Relaxed structures: Pmmm KAuO2(011) on Cmcm BaZnOS(110)

2 cells of KAuO2(011) on 1 of BaZnOS(110), with [100] along [001]; the film is strained by +0.7% and −1.1% in the plane and +0.9% along its normal. The learned potential PET-MAD placed the film on the substrate, for up to three pairs of terminations. DFT then relaxed up to 6 Å on each side of the interface, with the rest of the substrate held and the rest of the film rigid, and the same atoms of each slab alone.

The interface (16 Au, 10 Ba, 16 K, 42 O, 10 S and 10 Zn atoms), relaxed in r2SCAN+rVV10:
104
Lattice="6.0943 0 0 0 6.7132 0 0 0 56" pbc="T T F"
S 1.523 3.465 7.067
Ba 4.57 2.953 7.648
Ba 1.523 0.067 8.311
S 4.569 6.024 8.401
Zn 1.523 3.237 9.33
O 3.061 2.078 9.812
O 6.072 2.082 9.813
Zn 4.569 0.824 10.135
S 1.524 5.017 10.886
Ba 4.571 3.988 11.261
Ba 1.522 1.367 12.039
S 4.569 0.287 12.389
Zn 1.524 4.467 13.153
O 0 3.259 13.523
O 3.047 3.259 13.523
Zn 4.571 2.05 13.893
S 1.524 6.209 14.676
Ba 4.571 5.146 15.001
Ba 1.524 2.523 15.805
S 4.571 1.46 16.13
Zn 1.524 5.619 16.913
O 0 4.41 17.283
O 3.047 4.41 17.283
Zn 4.571 3.202 17.653
S 1.524 0.647 18.435
Ba 4.571 6.297 18.761
Ba 1.524 3.675 19.564
S 4.571 2.611 19.89
Zn 1.525 6.71 20.689
O 0.007 5.533 21.072
O 3.042 5.533 21.073
Zn 4.572 4.345 21.443
S 1.526 1.835 22.128
Ba 4.573 0.774 22.477
Ba 1.526 4.645 23.462
S 4.573 3.613 23.651
Zn 1.526 0.887 24.146
O 3.063 6.647 24.603
O 6.084 6.646 24.602
Zn 4.574 5.49 24.863
O 1.529 4.623 26.443
O 4.576 4.793 26.762
K 0.025 0.185 27.234
K 3.034 0.187 27.235
Au 0.009 3.545 27.186
Au 3.048 3.545 27.186
O 1.529 2.333 27.688
O 4.576 2.432 27.905
O 1.53 6.461 29.526
O 4.578 6.486 29.57
K 0.005 1.991 30.201
K 3.056 1.991 30.201
Au 0.006 5.351 30.236
Au 3.055 5.351 30.236
O 1.53 4.21 30.903
O 4.578 4.235 30.943
O 1.532 1.523 32.482
O 4.579 1.523 32.482
Au 0.007 0.443 33.238
Au 3.054 0.443 33.238
K 0.005 3.799 33.239
K 3.052 3.799 33.239
O 1.53 6.077 33.997
O 4.577 6.077 33.997
O 1.532 3.327 35.518
O 4.579 3.327 35.518
Au 0.007 2.247 36.274
Au 3.054 2.247 36.274
K 0.005 5.602 36.275
K 3.052 5.602 36.275
O 1.53 1.168 37.034
O 4.577 1.168 37.034
O 1.532 5.131 38.555
O 4.579 5.131 38.555
K 0.005 0.693 39.312
K 3.052 0.693 39.312
Au 0.007 4.051 39.31
Au 3.054 4.051 39.31
O 1.53 2.971 40.07
O 4.577 2.971 40.07
O 1.532 0.222 41.591
O 4.579 0.222 41.591
K 0.005 2.497 42.348
K 3.052 2.497 42.348
Au 0.007 5.855 42.347
Au 3.054 5.855 42.347
O 1.53 4.775 43.106
O 4.577 4.775 43.106
O 1.53 2.086 44.66
O 4.577 2.086 44.66
Au 0.007 0.948 45.322
Au 3.054 0.948 45.322
K 0.006 4.309 45.406
K 3.053 4.309 45.406
O 1.53 6.536 46.012
O 4.577 6.536 46.012
O 1.532 4.063 47.912
O 4.579 4.063 47.912
K 0.012 6.265 48.335
K 3.059 6.265 48.335
Au 0.009 2.842 48.438
Au 3.056 2.842 48.438
O 1.532 1.635 48.936
O 4.579 1.635 48.936

The strained slab of Pmmm KAuO2(011) alone (16 Au, 16 K and 32 O atoms), relaxed in r2SCAN+rVV10:
64
Lattice="6.0943 0 0 0 6.7132 0 0 0 35.84" pbc="T T F"
O 1.53 4.678 6.81
O 4.577 4.678 6.81
Au 0.006 3.478 7.312
Au 3.053 3.478 7.312
K 0.007 0.052 7.363
K 3.054 0.052 7.363
O 1.53 2.255 7.833
O 4.577 2.255 7.833
O 1.53 6.461 9.688
O 4.577 6.461 9.688
K 0.006 1.976 10.306
K 3.053 1.976 10.306
Au 0.006 5.333 10.37
Au 3.053 5.333 10.37
O 1.53 4.202 11.05
O 4.577 4.202 11.05
O 1.531 1.52 12.609
O 4.578 1.52 12.609
Au 0.006 0.44 13.365
Au 3.053 0.44 13.365
K 0.004 3.796 13.367
K 3.051 3.796 13.367
O 1.529 6.074 14.125
O 4.576 6.074 14.125
O 1.531 3.324 15.646
O 4.578 3.324 15.646
Au 0.006 2.244 16.401
Au 3.053 2.244 16.401
K 0.004 5.6 16.403
K 3.051 5.6 16.403
O 1.529 1.165 17.161
O 4.576 1.165 17.161
O 1.531 5.128 18.682
O 4.578 5.128 18.682
K 0.004 0.691 19.439
K 3.051 0.691 19.439
Au 0.006 4.048 19.438
Au 3.053 4.048 19.438
O 1.529 2.969 20.198
O 4.576 2.969 20.198
O 1.531 0.219 21.718
O 4.578 0.219 21.718
K 0.004 2.494 22.476
K 3.051 2.494 22.476
Au 0.006 5.852 22.474
Au 3.053 5.852 22.474
O 1.529 4.773 23.234
O 4.576 4.773 23.234
O 1.529 2.083 24.787
O 4.577 2.083 24.787
Au 0.006 0.945 25.45
Au 3.053 0.945 25.45
K 0.005 4.306 25.533
K 3.052 4.306 25.533
O 1.529 6.533 26.139
O 4.576 6.533 26.139
O 1.531 4.06 28.039
O 4.578 4.06 28.039
K 0.011 6.263 28.462
K 3.058 6.263 28.462
Au 0.008 2.839 28.566
Au 3.055 2.839 28.566
O 1.531 1.632 29.063
O 4.578 1.632 29.063

The interface (16 Au, 10 Ba, 16 K, 42 O, 10 S and 10 Zn atoms), relaxed in r2SCAN+rVV10:
104
Lattice="6.0943 0 0 0 6.7132 0 0 0 56" pbc="T T F"
Zn 1.523 2.069 7.079
O 3.07 1.114 7.441
O 6.076 1.108 7.444
Zn 4.57 0.054 7.679
S 1.522 4.039 8.169
Ba 4.571 2.984 8.596
Ba 1.523 0.135 9.449
S 4.567 5.845 9.769
Zn 1.524 3.32 10.428
O 3.054 2.145 10.865
O 6.088 2.144 10.865
Zn 4.57 0.936 11.226
S 1.524 5.057 12.023
Ba 4.571 3.994 12.348
Ba 1.524 1.372 13.152
S 4.571 0.308 13.477
Zn 1.524 4.467 14.26
O 0 3.259 14.63
O 3.047 3.259 14.63
Zn 4.571 2.05 15
S 1.524 6.209 15.782
Ba 4.571 5.146 16.108
Ba 1.524 2.523 16.911
S 4.571 1.46 17.237
Zn 1.524 5.619 18.019
O 0 4.41 18.389
O 3.047 4.41 18.389
Zn 4.571 3.202 18.76
S 1.521 0.664 19.522
Ba 4.569 6.304 19.876
Ba 1.522 3.67 20.669
S 4.569 2.63 21.006
Zn 1.52 0.153 21.769
O 0.002 5.6 22.136
O 3.033 5.598 22.134
Zn 4.564 4.388 22.536
S 1.521 1.743 23.43
Ba 4.567 0.833 23.677
Ba 1.513 4.872 24.237
S 4.561 3.937 24.775
O 1.483 0.131 26.356
O 4.532 0.322 26.595
K 3.002 2.428 27.154
K 6.044 2.437 27.181
Au 3.017 5.848 27.212
Au 6.047 5.847 27.21
O 1.485 4.635 27.743
O 4.53 4.811 28.047
O 1.472 2.004 29.447
O 4.519 2.034 29.495
Au 2.996 0.916 30.199
Au 6.042 0.916 30.2
K 2.995 4.265 30.201
K 6.047 4.267 30.206
O 1.472 6.51 30.901
O 4.519 6.546 30.953
O 1.473 3.804 32.473
O 4.52 3.804 32.473
Au 2.995 2.724 33.229
Au 6.043 2.724 33.229
K 2.994 6.08 33.23
K 6.041 6.08 33.23
O 1.471 1.645 33.988
O 4.518 1.645 33.988
O 1.473 5.608 35.509
O 4.52 5.608 35.509
K 2.994 1.171 36.267
K 6.041 1.171 36.267
Au 2.995 4.528 36.265
Au 6.043 4.528 36.265
O 1.471 3.449 37.025
O 4.518 3.449 37.025
O 1.473 0.699 38.546
O 4.52 0.699 38.546
K 2.994 2.975 39.303
K 6.041 2.975 39.303
Au 2.995 6.332 39.301
Au 6.043 6.332 39.301
O 1.471 5.253 40.061
O 4.518 5.253 40.061
O 1.473 2.503 41.582
O 4.52 2.503 41.582
Au 2.995 1.423 42.338
Au 6.043 1.423 42.338
K 2.994 4.779 42.339
K 6.041 4.779 42.339
O 1.471 0.344 43.097
O 4.518 0.344 43.097
O 1.472 4.367 44.651
O 4.519 4.367 44.651
Au 2.995 3.229 45.313
Au 6.043 3.229 45.313
K 2.994 6.59 45.397
K 6.041 6.59 45.397
O 1.471 2.104 46.003
O 4.518 2.104 46.003
O 1.473 6.344 47.903
O 4.52 6.344 47.903
K 3 1.834 48.326
K 6.047 1.834 48.326
Au 2.997 5.123 48.429
Au 6.044 5.123 48.429
O 1.473 3.916 48.927
O 4.521 3.916 48.927

The interface (16 Au, 10 Ba, 16 K, 42 O, 10 S and 10 Zn atoms), relaxed in r2SCAN+rVV10:
104
Lattice="6.0943 0 0 0 6.7132 0 0 0 56" pbc="T T F"
Ba 1.526 0.262 7.106
S 4.569 5.927 7.124
Zn 1.525 3.242 8.441
O 0.084 2.05 8.519
O 2.96 2.047 8.513
Zn 4.571 0.891 8.632
S 1.524 5.123 9.585
Ba 4.571 4.001 9.714
Ba 1.522 1.305 10.859
S 4.568 0.315 10.999
Zn 1.524 4.447 11.835
O 0 3.259 12.174
O 3.047 3.259 12.174
Zn 4.571 2.05 12.544
S 1.524 6.209 13.326
Ba 4.571 5.146 13.652
Ba 1.524 2.523 14.455
S 4.571 1.46 14.781
Zn 1.524 5.619 15.563
O 0 4.41 15.933
O 3.047 4.41 15.933
Zn 4.571 3.202 16.303
S 1.524 0.647 17.086
Ba 4.571 6.297 17.411
Ba 1.524 3.675 18.215
S 4.571 2.611 18.54
Zn 1.524 0.057 19.323
O 3.05 5.552 19.66
O 6.091 5.552 19.659
Zn 4.571 4.367 20.034
S 1.525 1.785 20.862
Ba 4.572 0.726 21.029
Ba 1.526 4.806 22.106
S 4.573 3.775 22.298
Zn 1.527 1.122 23.197
O 3.137 0.021 23.277
O 6.011 0.021 23.277
Zn 4.574 5.547 23.724
Ba 4.575 1.795 24.539
S 1.527 2.84 24.685
O 4.576 5.838 26.111
O 1.529 5.622 26.632
Au 0.02 0.13 27.027
Au 3.038 0.13 27.027
K 0.043 3.6 27.244
K 3.02 3.603 27.242
O 4.576 1.403 27.432
O 1.529 1.134 27.923
O 1.535 3.875 29.547
O 4.582 3.917 29.477
K 0.014 1.648 30.141
K 3.058 1.647 30.136
Au 0.012 5.015 30.211
Au 3.057 5.015 30.211
O 1.535 6.121 30.93
O 4.582 6.163 30.861
O 1.537 2.128 32.438
O 4.584 2.128 32.438
Au 0.013 3.208 33.194
Au 3.06 3.208 33.194
K 0.011 6.565 33.195
K 3.058 6.565 33.195
O 1.535 4.287 33.953
O 4.582 4.287 33.953
O 1.537 0.324 35.474
O 4.584 0.324 35.474
Au 0.013 1.404 36.23
Au 3.06 1.404 36.23
K 0.011 4.761 36.232
K 3.058 4.761 36.232
O 1.535 2.483 36.99
O 4.582 2.483 36.99
O 1.537 5.233 38.511
O 4.584 5.233 38.511
K 0.011 2.958 39.268
K 3.058 2.958 39.268
Au 0.013 6.313 39.267
Au 3.06 6.313 39.267
O 1.535 0.679 40.026
O 4.582 0.679 40.026
O 1.537 3.429 41.547
O 4.584 3.429 41.547
K 0.011 1.154 42.304
K 3.058 1.154 42.304
Au 0.013 4.509 42.303
Au 3.06 4.509 42.303
O 1.535 5.589 43.063
O 4.582 5.589 43.063
O 1.536 1.565 44.616
O 4.583 1.565 44.616
Au 0.013 2.703 45.279
Au 3.06 2.703 45.279
K 0.011 6.055 45.362
K 3.058 6.055 45.362
O 1.535 3.828 45.968
O 4.582 3.828 45.968
O 1.537 6.301 47.868
O 4.585 6.301 47.868
K 0.017 4.099 48.291
K 3.064 4.099 48.291
Au 0.014 0.809 48.394
Au 3.061 0.809 48.394
O 1.538 2.016 48.892
O 4.585 2.016 48.892
